Relaxed structures: Ru4FeAl3

In Ru4FeAl3, one Fe atom in 4 was replaced by Mn or Co. All runs used one cell of 32 atoms, in which the atoms and the lattice relaxed.

Mn substituting for Fe in Ru4FeAl3 (P4/mmm), 1 in 4, spin-polarized, relaxed in PBEsol:
{"group": "Cmmm", "cell": {"a": 8.353, "b": 11.878, "c": 8.356}, "sites": [["Al", "4i", 0, 0.249, 0], ["Al", "4j", 0, 0.2502, 0.5], ["Al", "8m", 0.25, 0.25, 0.2501], ["Al", "8o", 0.2492, 0, 0.2489], ["Fe", "2b", 0, 0.5, 0], ["Fe", "2c", 0, 0.5, 0.5], ["Fe", "2d", 0, 0, 0.5], ["Mn", "2a", 0, 0, 0], ["Ru", "8n", 0, 0.1233, 0.251], ["Ru", "8n", 0, 0.3776, 0.2501], ["Ru", "8p", 0.2489, 0.3768, 0], ["Ru", "8q", 0.2499, 0.3777, 0.5]]}

Co substituting for Fe in Ru4FeAl3 (P4/mmm), 1 in 4, spin-polarized, relaxed in PBEsol:
{"group": "Cmmm", "cell": {"a": 8.341, "b": 11.873, "c": 8.343}, "sites": [["Al", "4i", 0, 0.2491, 0], ["Al", "4j", 0, 0.25, 0.5], ["Al", "8m", 0.25, 0.25, 0.2498], ["Al", "8o", 0.249, 0, 0.2488], ["Co", "2a", 0, 0, 0], ["Fe", "2b", 0, 0.5, 0], ["Fe", "2c", 0, 0.5, 0.5], ["Fe", "2d", 0, 0, 0.5], ["Ru", "8n", 0, 0.1227, 0.2499], ["Ru", "8n", 0, 0.3774, 0.2498], ["Ru", "8p", 0.25, 0.3774, 0], ["Ru", "8q", 0.25, 0.1225, 0.5]]}
